Relaxed surfaces of NiSn (C2/m)

Miller indices refer to the conventional cell with roughly a = 12.6 Å, b = 4.1 Å, c = 5.3 Å, beta = 101.5°. A slab's termination, or an adsorbate's site, needn't be the most stable one. Unless it was free, the lattice is the bulk crystal's, which may come from another functional.

A (100) slab (8 Ni and 8 Sn atoms), relaxed in RPBE with the first 8 atoms held:
16
Lattice="4.1761 0 0 0 5.2823 0 0 0 25.6038" pbc="T T F"
Sn 0 2.71 5.905
Ni 2.088 1.358 6.85
Ni 2.088 3.946 6.989
Sn 0 0.078 7.732
Sn 2.088 2.518 9.133
Ni 2.088 5.16 9.506
Ni 0 1.365 10.524
Sn 0 4.007 10.897
Sn 2.088 1.196 12.206
Ni 0 2.566 13.13
Ni 0 5.232 13.197
Sn 2.088 3.901 14.118
Sn 0 1.199 15.534
Ni 0 3.811 15.692
Ni 2.088 0.002 16.475
Sn 2.088 2.764 17.311

A (100) slab with H added as an adsorbate (1 H, 16 Ni and 16 Sn atoms), relaxed in RPBE with the first 16 atoms held:
33
Lattice="4.1761 5.2823 0 -4.1761 5.2823 0 0 0 25.6038" pbc="T T F"
Sn -2.088 2.762 5.791
Sn 2.088 2.762 5.791
Ni -2.088 5.286 6.611
Ni 2.088 5.286 6.611
Ni 0 3.812 7.394
Ni 0 9.095 7.394
Sn 0 1.195 7.571
Sn 0 6.477 7.571
Sn -2.088 3.928 8.975
Sn 2.088 3.928 8.975
Ni 0 2.589 9.93
Ni 0 5.23 9.93
Ni 0 7.871 9.93
Ni 0 10.513 9.93
Sn -2.088 6.514 10.897
Sn 2.088 6.514 10.897
Sn -0.01 4.009 12.216
Sn 0.01 9.291 12.216
Ni -0.001 1.368 12.564
Ni 0.001 6.65 12.564
Ni -2.088 5.199 13.504
Ni 2.088 5.184 13.542
Sn -2.088 7.838 13.992
Sn 2.088 7.786 14.006
Sn 0.031 0.107 15.296
Sn -0.031 5.389 15.296
Ni -2.088 3.951 16.119
Ni 2.088 4.031 16.224
Ni -2.088 6.684 16.267
Ni 2.088 6.606 16.372
Sn -0.007 2.732 17.208
Sn 0.007 8.014 17.208
H 2.088 5.263 17.305

A (100) slab with H added as an adsorbate (1 H, 16 Ni and 16 Sn atoms), relaxed in RPBE with the first 16 atoms held:
33
Lattice="4.1761 5.2823 0 -4.1761 5.2823 0 0 0 25.6038" pbc="T T F"
Sn 0 2.71 5.905
Sn 0 7.993 5.905
Ni -2.088 6.641 6.85
Ni 2.088 6.641 6.85
Ni -2.088 3.946 6.989
Ni 2.088 3.946 6.989
Sn 0 0.078 7.732
Sn 0 5.36 7.732
Sn -2.088 7.801 9.133
Sn 2.088 7.801 9.133
Ni -2.088 5.16 9.506
Ni 2.088 5.16 9.506
Ni 0 1.365 10.524
Ni 0 6.647 10.524
Sn 0 4.007 10.897
Sn 0 9.289 10.897
Sn -2.08 6.45 12.209
Sn 2.08 6.456 12.213
Ni 0.008 2.551 13.077
Ni -0.001 5.215 13.238
Ni -0.008 7.834 13.159
Ni 0.006 10.483 13.202
Sn -2.085 3.847 14.135
Sn 2.079 3.875 14.143
Sn 0.02 1.226 15.447
Sn -0.054 6.476 15.601
Ni -0.006 3.818 15.749
Ni -0.025 9.085 15.761
Ni 2.088 5.297 16.446
Ni -2.151 5.152 16.493
H -3.538 4.476 17.082
Sn -1.925 2.631 17.438
Sn 2.01 2.753 17.375

A (100) slab with H added as an adsorbate (1 H, 16 Ni and 16 Sn atoms), relaxed in RPBE with the first 16 atoms held:
33
Lattice="4.1761 5.2823 0 -4.1761 5.2823 0 0 0 25.6038" pbc="T T F"
Sn 0 2.71 5.905
Sn 0 7.993 5.905
Ni -2.088 6.641 6.85
Ni 2.088 6.641 6.85
Ni -2.088 3.946 6.989
Ni 2.088 3.946 6.989
Sn 0 0.078 7.732
Sn 0 5.36 7.732
Sn -2.088 7.801 9.133
Sn 2.088 7.801 9.133
Ni -2.088 5.16 9.506
Ni 2.088 5.16 9.506
Ni 0 1.365 10.524
Ni 0 6.647 10.524
Sn 0 4.007 10.897
Sn 0 9.289 10.897
Sn -2.076 6.449 12.212
Sn 2.076 6.449 12.212
Ni 0 2.548 13.05
Ni 0 5.209 13.246
Ni 0 7.829 13.185
Ni 0 10.473 13.206
Sn -2.068 3.861 14.151
Sn 2.068 3.861 14.151
Sn 0 1.26 15.402
Sn 0 6.419 15.638
Ni 0 9.024 15.736
Ni 0 3.824 15.815
Ni -2.212 5.208 16.504
Ni 2.212 5.208 16.504
H 0 9.928 17.012
Sn -1.983 2.653 17.396
Sn 1.983 2.653 17.396

A (100) slab with Cl added as an adsorbate (1 Cl, 16 Ni and 16 Sn atoms), relaxed in RPBE with the first 16 atoms held:
33
Lattice="4.1761 5.2823 0 -4.1761 5.2823 0 0 0 25.6038" pbc="T T F"
Sn -2.088 2.762 5.791
Sn 2.088 2.762 5.791
Ni -2.088 5.286 6.611
Ni 2.088 5.286 6.611
Ni 0 3.812 7.394
Ni 0 9.095 7.394
Sn 0 1.195 7.571
Sn 0 6.477 7.571
Sn -2.088 3.928 8.975
Sn 2.088 3.928 8.975
Ni 0 2.589 9.93
Ni 0 5.23 9.93
Ni 0 7.871 9.93
Ni 0 10.513 9.93
Sn -2.088 6.514 10.897
Sn 2.088 6.514 10.897
Sn 0 4.009 12.231
Sn 0 9.302 12.214
Ni 0 6.638 12.514
Ni 0 1.354 12.6
Ni -2.084 5.171 13.608
Ni 2.084 5.171 13.608
Sn -2.058 7.785 13.961
Sn 2.058 7.785 13.961
Sn 0 0.036 15.382
Sn 0 5.361 15.379
Ni -2.084 3.929 16.119
Ni 2.084 3.929 16.119
Ni -2.092 6.627 16.258
Ni 2.092 6.627 16.258
Sn 0 2.7 17.184
Sn 0 7.979 17.202
Cl 0 2.701 19.591

A (100) slab with Cl added as an adsorbate (1 Cl, 16 Ni and 16 Sn atoms), relaxed in RPBE with the first 16 atoms held:
33
Lattice="4.1761 5.2823 0 -4.1761 5.2823 0 0 0 25.6038" pbc="T T F"
Sn -2.088 2.762 5.791
Sn 2.088 2.762 5.791
Ni -2.088 5.286 6.611
Ni 2.088 5.286 6.611
Ni 0 3.812 7.394
Ni 0 9.095 7.394
Sn 0 1.195 7.571
Sn 0 6.477 7.571
Sn -2.088 3.928 8.975
Sn 2.088 3.928 8.975
Ni 0 2.589 9.93
Ni 0 5.23 9.93
Ni 0 7.871 9.93
Ni 0 10.513 9.93
Sn -2.088 6.514 10.897
Sn 2.088 6.514 10.897
Sn -0.017 4.013 12.208
Sn 0.017 9.296 12.208
Ni 0.004 1.383 12.581
Ni -0.004 6.665 12.581
Ni -2.088 5.204 13.512
Ni 2.088 5.196 13.497
Sn 2.088 7.802 14.044
Sn -2.088 7.85 13.996
Sn 0.022 0.156 15.244
Sn -0.022 5.438 15.244
Ni -2.088 4.024 16.144
Ni 2.088 4.052 16.133
Ni -2.088 6.694 16.291
Ni 2.088 6.665 16.397
Sn 0.002 2.779 17.189
Sn -0.002 8.061 17.189
Cl 2.088 5.292 18.254

A (100) slab with Cl added as an adsorbate (1 Cl, 16 Ni and 16 Sn atoms), relaxed in RPBE with the first 16 atoms held:
33
Lattice="4.1761 5.2823 0 -4.1761 5.2823 0 0 0 25.6038" pbc="T T F"
Sn 0 2.71 5.905
Sn 0 7.993 5.905
Ni -2.088 6.641 6.85
Ni 2.088 6.641 6.85
Ni -2.088 3.946 6.989
Ni 2.088 3.946 6.989
Sn 0 0.078 7.732
Sn 0 5.36 7.732
Sn -2.088 7.801 9.133
Sn 2.088 7.801 9.133
Ni -2.088 5.16 9.506
Ni 2.088 5.16 9.506
Ni 0 1.365 10.524
Ni 0 6.647 10.524
Sn 0 4.007 10.897
Sn 0 9.289 10.897
Sn -2.088 6.48 12.196
Sn 2.088 6.488 12.193
Ni 0 2.561 13.152
Ni -0.004 5.231 13.18
Ni 0 7.844 13.152
Ni 0.004 10.514 13.18
Sn 2.088 3.912 14.05
Sn -2.088 3.9 14.118
Sn -0.059 1.175 15.529
Sn 0.059 6.457 15.529
Ni 0.009 3.787 15.692
Ni -0.009 9.069 15.692
Ni -2.088 5.298 16.403
Ni 2.088 5.234 16.466
Sn 2.088 2.711 17.165
Sn -2.088 2.799 17.363
Cl -2.088 7.749 19.571
